Relaxed structures: P63mc AlN(10-10) on Fm-3m MgO(100)

3 cells of AlN(10-10) on 5 of MgO(100), with [1-210] along [011]; the film is strained by −0.8% and −4.6% in the plane and +1.7% along its normal. The learned potential PET-MAD placed the film on the substrate, for up to three pairs of terminations. DFT then relaxed up to 6 Å on each side of the interface, with the rest of the substrate held and the rest of the film rigid, and the same atoms of each slab alone.

The interface (42 Al, 45 Mg, 42 N and 45 O atoms), relaxed in r2SCAN+rVV10:
174
Lattice="2.9591 0 0 0 14.7953 0 0 0 50.4" pbc="T T F"
Mg 2.956 0 6.975
O 1.477 1.479 6.959
Mg 2.956 2.959 6.975
O 1.477 4.438 6.959
Mg 2.956 5.918 6.975
O 1.477 7.398 6.959
Mg 2.956 8.877 6.975
O 1.477 10.357 6.959
Mg 2.956 11.836 6.975
O 1.477 13.316 6.959
O 2.956 -0.001 9.082
Mg 1.477 1.479 9.063
O 2.956 2.958 9.082
Mg 1.477 4.438 9.063
O 2.956 5.918 9.082
Mg 1.477 7.398 9.063
O 2.956 8.877 9.082
Mg 1.477 10.357 9.063
O 2.956 11.836 9.082
Mg 1.477 13.316 9.063
Mg 2.957 0 11.157
O 1.478 1.479 11.175
Mg 2.957 2.959 11.157
O 1.478 4.438 11.175
Mg 2.957 5.918 11.157
O 1.478 7.397 11.175
Mg 2.957 8.877 11.157
O 1.478 10.356 11.175
Mg 2.957 11.836 11.157
O 1.478 13.315 11.175
O 0 0 13.257
Mg 1.48 1.479 13.257
O 0 2.959 13.257
Mg 1.48 4.439 13.257
O 0 5.918 13.257
Mg 1.48 7.398 13.257
O 0 8.877 13.257
Mg 1.48 10.357 13.257
O 0 11.836 13.257
Mg 1.48 13.316 13.257
Mg 0 0 15.35
O 1.48 1.479 15.35
Mg 0 2.959 15.35
O 1.48 4.439 15.35
Mg 0 5.918 15.35
O 1.48 7.398 15.35
Mg 0 8.877 15.35
O 1.48 10.357 15.35
Mg 0 11.836 15.35
O 1.48 13.316 15.35
O 0 0 17.442
Mg 1.48 1.479 17.442
O 0 2.959 17.442
Mg 1.48 4.439 17.442
O 0 5.918 17.442
Mg 1.48 7.398 17.442
O 0 8.877 17.442
Mg 1.48 10.357 17.442
O 0 11.836 17.442
Mg 1.48 13.316 17.442
Mg 0.006 0.001 19.533
O 1.497 1.455 19.542
Mg 0.023 2.962 19.541
O 1.499 4.452 19.535
Mg 0.009 5.928 19.541
O 1.476 7.4 19.532
Mg 2.945 8.857 19.546
Mg 2.942 11.841 19.544
O 1.472 13.323 19.536
O 1.461 10.356 19.551
Mg 1.528 1.444 21.648
O 0.062 2.944 21.567
Mg 1.53 4.497 21.63
Mg 1.439 10.317 21.617
O 2.915 11.896 21.638
Mg 1.452 13.333 21.618
O 0.021 5.962 21.669
Mg 1.462 7.389 21.66
O 2.924 8.825 21.669
O 0.012 14.756 21.722
Mg 0.092 2.97 23.543
O 1.613 4.378 23.646
O 1.432 10.387 23.558
O 1.591 1.552 23.734
Mg 2.834 11.743 23.701
Mg 2.902 9.11 23.994
Mg 0.144 0.188 24.142
Mg 0.151 5.663 24.201
O 1.223 13.103 24.256
O 1.062 7.461 24.436
N 0.587 9.748 26.124
Al 0.81 13.067 26.119
N 0.585 0.09 26.196
N 0.584 4.933 26.215
Al 0.778 7.939 26.216
Al 0.647 3.188 26.532
Al 2.087 10.405 26.98
N 2.254 12.327 26.995
Al 2.075 0.579 27.118
N 2.121 2.463 27.221
Al 2.081 5.522 27.153
N 2.231 7.347 27.161
Al 2.161 12.878 28.848
N 2.106 4.907 28.94
Al 2.154 8.019 28.909
N 2.116 9.887 28.857
N 2.111 14.767 28.894
Al 2.118 3.05 29.029
Al 0.634 0.528 29.848
Al 0.642 10.447 29.822
N 0.674 12.329 29.841
N 0.638 2.421 29.899
Al 0.632 5.542 29.867
N 0.668 7.408 29.868
N 0.646 4.925 31.633
N 0.646 9.856 31.633
N 0.646 14.788 31.633
Al 0.647 3.047 31.65
Al 0.647 7.979 31.65
Al 0.647 12.911 31.65
Al 2.126 0.581 32.586
N 2.127 2.458 32.603
Al 2.126 5.513 32.586
N 2.127 7.39 32.603
Al 2.126 10.445 32.586
N 2.127 12.322 32.603
Al 2.127 3.047 34.382
N 2.126 4.925 34.365
Al 2.127 7.979 34.382
N 2.126 9.856 34.365
Al 2.127 12.911 34.382
N 2.126 14.788 34.365
Al 0.646 0.581 35.318
N 0.647 2.458 35.335
Al 0.646 5.513 35.318
N 0.647 7.39 35.335
Al 0.646 10.445 35.318
N 0.647 12.322 35.335
Al 0.647 3.047 37.114
N 0.646 4.925 37.097
Al 0.647 7.979 37.114
N 0.646 9.856 37.097
Al 0.647 12.911 37.114
N 0.646 14.788 37.097
Al 2.126 0.581 38.05
Al 2.126 5.513 38.05
Al 2.126 10.445 38.05
N 2.127 2.458 38.067
N 2.127 7.39 38.067
N 2.127 12.322 38.067
N 2.125 4.917 39.827
N 2.125 9.849 39.827
N 2.125 14.781 39.827
Al 2.126 3.038 39.852
Al 2.126 7.969 39.852
Al 2.126 12.901 39.852
Al 0.646 0.596 40.741
Al 0.646 5.527 40.741
Al 0.646 10.459 40.741
N 0.646 2.459 40.797
N 0.646 7.391 40.797
N 0.646 12.323 40.797
N 0.646 4.897 42.561
N 0.646 9.829 42.561
N 0.646 14.76 42.561
Al 0.645 3.023 42.654
Al 0.645 7.955 42.654
Al 0.645 12.887 42.654
Al 2.125 0.71 43.28
Al 2.125 5.642 43.28
Al 2.125 10.574 43.28
N 2.124 2.445 43.507
N 2.124 7.376 43.507
N 2.124 12.308 43.507

The strained slab of P63mc AlN(10-10) alone (42 Al and 42 N atoms), relaxed in r2SCAN+rVV10:
84
Lattice="2.9591 0 0 0 14.7953 0 0 0 30.72" pbc="T T F"
N 0.664 4.901 6.685
N 0.664 9.832 6.685
N 0.664 14.764 6.685
Al 0.664 3.168 6.922
Al 0.664 8.1 6.922
Al 0.664 13.032 6.922
Al 2.143 0.546 7.54
Al 2.143 5.478 7.54
Al 2.143 10.41 7.54
N 2.143 2.42 7.645
N 2.143 7.352 7.645
N 2.143 12.284 7.645
N 2.144 4.914 9.401
N 2.144 9.846 9.401
N 2.144 14.778 9.401
Al 2.144 3.048 9.46
Al 2.144 7.98 9.46
Al 2.144 12.912 9.46
Al 0.664 0.56 10.348
Al 0.664 5.492 10.348
Al 0.664 10.424 10.348
N 0.664 2.442 10.381
N 0.664 7.374 10.382
N 0.664 12.306 10.382
N 0.665 4.914 12.143
N 0.665 9.845 12.143
N 0.665 14.777 12.143
Al 0.665 3.036 12.16
Al 0.665 7.968 12.16
Al 0.665 12.9 12.16
Al 2.144 0.57 13.096
N 2.145 2.447 13.113
Al 2.144 5.502 13.096
N 2.145 7.379 13.113
Al 2.144 10.434 13.096
N 2.145 12.311 13.113
Al 2.145 3.036 14.892
N 2.144 4.914 14.875
Al 2.145 7.968 14.892
N 2.144 9.845 14.875
Al 2.145 12.9 14.892
N 2.144 14.777 14.875
Al 0.664 0.57 15.828
N 0.665 2.447 15.845
Al 0.664 5.502 15.828
N 0.665 7.379 15.845
Al 0.664 10.434 15.828
N 0.665 12.311 15.845
Al 0.665 3.036 17.624
N 0.665 4.914 17.607
Al 0.665 7.968 17.624
N 0.665 9.845 17.607
Al 0.665 12.9 17.624
N 0.665 14.777 17.607
Al 2.144 0.57 18.56
N 2.145 2.447 18.577
Al 2.144 5.502 18.56
N 2.145 7.379 18.577
Al 2.144 10.434 18.56
N 2.145 12.311 18.577
N 2.143 4.906 20.337
N 2.143 9.838 20.337
N 2.143 14.77 20.337
Al 2.144 3.027 20.362
Al 2.144 7.958 20.362
Al 2.144 12.89 20.362
Al 0.664 0.585 21.25
N 0.665 2.448 21.307
Al 0.664 5.516 21.25
N 0.665 7.38 21.307
Al 0.664 10.448 21.25
N 0.665 12.312 21.307
N 0.664 4.886 23.071
N 0.664 9.818 23.071
N 0.664 14.749 23.071
Al 0.664 3.012 23.164
Al 0.664 7.944 23.164
Al 0.664 12.876 23.164
Al 2.143 0.699 23.79
Al 2.143 5.631 23.79
Al 2.143 10.563 23.79
N 2.142 2.434 24.017
N 2.142 7.365 24.017
N 2.142 12.297 24.017
